Relaxed point defects in Nb4AlC3 (P63/mmc)

Each is one defect in a periodic cell, named by the atoms that it adds and removes. Nearby atoms may have rearranged, and its site needn't be the most stable one. Unless it was free, the lattice is the bulk crystal's, which may come from another functional.

One Nb vacancy (Al14C42Nb55), relaxed in r2SCAN:
111
Lattice="-7.8556 -2.7213 0 6.2845 -5.4425 0 0 0 24.2778" pbc="T T T"
C -3.147 -5.435 0.014
C -4.705 -2.721 0.014
C -1.575 -2.729 0.014
C 0 0 0.021
Nb 1.628 -6.324 1.326
Nb -0.006 -3.69 1.326
Nb 3.092 -3.592 1.326
Nb -1.578 -6.385 1.388
Nb -6.312 -3.605 1.388
Nb -3.142 -3.628 1.353
Nb -1.537 -0.895 1.388
C 0.031 -7.243 2.629
C 4.686 -4.515 2.629
C -0.004 -1.848 2.629
C -1.572 -4.552 2.658
C -4.728 -4.526 2.658
C 1.571 -4.535 2.652
C -3.127 -1.807 2.658
Nb -3.144 -5.472 3.811
Nb 0.002 -5.479 3.806
Nb 3.173 -5.422 3.806
Nb -4.739 -2.705 3.811
Nb -1.544 -2.708 3.811
Nb 1.538 -2.705 3.806
Al -1.567 -6.436 6.023
Al -6.362 -3.589 6.023
Al -1.498 -0.86 6.023
Al 1.538 -6.365 6.056
Al -3.142 -3.628 6.067
Al 0.003 -3.592 6.056
Al 3.172 -3.649 6.056
Nb -3.149 -5.44 8.321
Nb 0 -5.436 8.32
Nb 3.137 -5.446 8.32
Nb -4.708 -2.717 8.321
Nb -1.57 -2.728 8.321
Nb 1.577 -2.724 8.32
Nb 0 0 8.311
C 0.001 -7.254 9.499
C -4.712 -4.535 9.501
C -1.572 -4.535 9.501
C 1.571 -4.535 9.499
C 4.711 -4.536 9.499
C -3.142 -1.816 9.501
C 0.002 -1.816 9.499
Nb -1.572 -6.349 10.791
Nb 1.573 -6.347 10.795
Nb -6.283 -3.628 10.791
Nb -3.142 -3.628 10.795
Nb 0.001 -3.631 10.795
Nb 3.14 -3.628 10.795
Nb -1.572 -0.908 10.791
C -3.142 -5.443 12.135
C 0 -5.443 12.136
C 3.143 -5.442 12.136
C -4.713 -2.721 12.135
C -1.571 -2.721 12.135
C 1.571 -2.721 12.136
C 0 0 12.134
Nb 0 -7.256 13.473
Nb -4.714 -4.536 13.474
Nb -1.571 -4.535 13.474
Nb 1.571 -4.535 13.475
Nb 4.713 -4.536 13.473
Nb -3.143 -1.814 13.474
Nb 0.001 -1.814 13.473
C -1.571 -6.35 14.766
C 1.571 -6.35 14.767
C -6.285 -3.628 14.766
C -3.142 -3.628 14.765
C 0 -3.628 14.767
C 3.142 -3.628 14.767
C -1.571 -0.907 14.766
Nb -3.142 -5.442 15.95
Nb 0 -5.442 15.951
Nb 3.142 -5.443 15.951
Nb -4.713 -2.721 15.95
Nb -1.571 -2.722 15.95
Nb 1.572 -2.721 15.951
Nb 0 0 15.951
Al 0.003 -7.258 18.214
Al -4.712 -4.535 18.214
Al -1.573 -4.534 18.214
Al 1.571 -4.535 18.213
Al 4.713 -4.532 18.214
Al -3.143 -1.816 18.214
Al -0.003 -1.816 18.214
Nb -3.142 -5.441 20.473
Nb 0 -5.442 20.466
Nb 3.142 -5.443 20.466
Nb -4.712 -2.722 20.473
Nb -1.573 -2.722 20.473
Nb 1.571 -2.722 20.466
Nb 0 0 20.472
C -1.571 -6.353 21.663
C 1.572 -6.35 21.661
C -6.288 -3.627 21.663
C -3.142 -3.628 21.664
C -0.001 -3.629 21.661
C 3.143 -3.627 21.661
C -1.568 -0.905 21.663
Nb 0.002 -7.249 22.964
Nb -4.722 -4.53 22.968
Nb -1.572 -4.545 22.968
Nb 1.571 -4.535 22.953
Nb 4.706 -4.538 22.964
Nb -3.133 -1.81 22.968
Nb 0.006 -1.819 22.964
C 0.004 -5.46 24.275
C 3.155 -5.431 24.275
C 1.554 -2.716 24.275

One C vacancy (Al14C41Nb56), relaxed in r2SCAN:
111
Lattice="-7.8556 -2.7213 0 6.2845 -5.4425 0 0 0 24.2778" pbc="T T T"
C -0.006 -5.453 0.004
C 3.154 -5.442 0.004
C 1.565 -2.711 0.004
Nb 1.551 -6.343 1.324
Nb -3.142 -3.628 1.289
Nb 0.016 -3.614 1.324
Nb 3.147 -3.65 1.324
Nb -1.574 -6.288 1.35
Nb -6.23 -3.657 1.35
Nb -1.623 -0.94 1.35
C 0 -7.261 2.617
C -1.573 -4.561 2.619
C -4.735 -4.521 2.619
C 1.571 -4.535 2.629
C 4.717 -4.533 2.617
C -3.119 -1.803 2.619
C -0.004 -1.812 2.617
Nb -3.15 -5.437 3.817
Nb 0.006 -5.446 3.829
Nb 3.142 -5.435 3.829
Nb -4.705 -2.717 3.817
Nb -1.572 -2.731 3.817
Nb 1.565 -2.725 3.829
Nb 0 0 3.798
Al -1.581 -6.352 6.059
Al 1.574 -6.355 6.065
Al -6.281 -3.619 6.059
Al -3.142 -3.628 6.066
Al -0.006 -3.628 6.065
Al 3.146 -3.624 6.065
Al -1.564 -0.915 6.059
Nb -3.142 -5.443 8.325
Nb -0.001 -5.443 8.322
Nb 3.143 -5.443 8.322
Nb -4.714 -2.721 8.325
Nb -1.571 -2.721 8.325
Nb 1.571 -2.72 8.322
Nb 0 0 8.324
C 0 -7.256 9.507
C -4.714 -4.536 9.507
C -1.571 -4.535 9.507
C 1.571 -4.535 9.505
C 4.713 -4.536 9.507
C -3.143 -1.814 9.507
C 0 -1.814 9.507
Nb -1.571 -6.349 10.799
Nb 1.571 -6.349 10.799
Nb -6.284 -3.629 10.799
Nb -3.142 -3.628 10.799
Nb 0 -3.628 10.799
Nb 3.142 -3.628 10.799
Nb -1.572 -0.907 10.799
C -3.142 -5.443 12.139
C 0 -5.443 12.139
C 3.142 -5.443 12.139
C -4.713 -2.721 12.139
C -1.571 -2.721 12.139
C 1.571 -2.721 12.139
C 0 0 12.139
Nb 0.001 -7.257 13.479
Nb -4.713 -4.535 13.479
Nb -1.571 -4.535 13.479
Nb 1.571 -4.535 13.478
Nb 4.713 -4.535 13.479
Nb -3.142 -1.814 13.479
Nb 0 -1.815 13.479
C 1.572 -6.35 14.771
C -1.572 -6.35 14.77
C -6.284 -3.628 14.77
C -3.142 -3.628 14.773
C -0.001 -3.628 14.771
C 3.142 -3.628 14.771
C -1.571 -0.907 14.77
Nb -3.142 -5.443 15.956
Nb 0 -5.443 15.953
Nb 3.143 -5.442 15.953
Nb -4.714 -2.721 15.956
Nb -1.57 -2.72 15.956
Nb 1.571 -2.721 15.953
Nb 0 0 15.954
Al -0.007 -7.249 18.218
Al -4.717 -4.54 18.213
Al -1.565 -4.536 18.213
Al 1.571 -4.535 18.211
Al 4.71 -4.545 18.218
Al -3.145 -1.809 18.213
Al 0.01 -1.812 18.218
Nb -3.136 -5.439 20.448
Nb -4.713 -2.729 20.448
Nb -1.578 -2.717 20.448
Nb 0.001 -5.433 20.46
Nb 3.133 -5.447 20.46
Nb 1.579 -2.727 20.46
Nb 0 0 20.48
C -3.142 -3.628 21.649
C -1.567 -6.352 21.661
C 1.548 -6.361 21.659
C -6.288 -3.631 21.661
C 0.002 -3.603 21.659
C 3.163 -3.642 21.659
C -1.571 -0.903 21.661
Nb 0.052 -7.223 22.928
Nb 4.659 -4.507 22.928
Nb 0.003 -1.876 22.928
Nb -4.718 -4.514 22.953
Nb -1.587 -4.55 22.953
Nb 1.571 -4.535 22.989
Nb -3.122 -1.821 22.953
C -3.136 -5.453 24.273
C -4.726 -2.721 24.273
C -1.565 -2.711 24.273
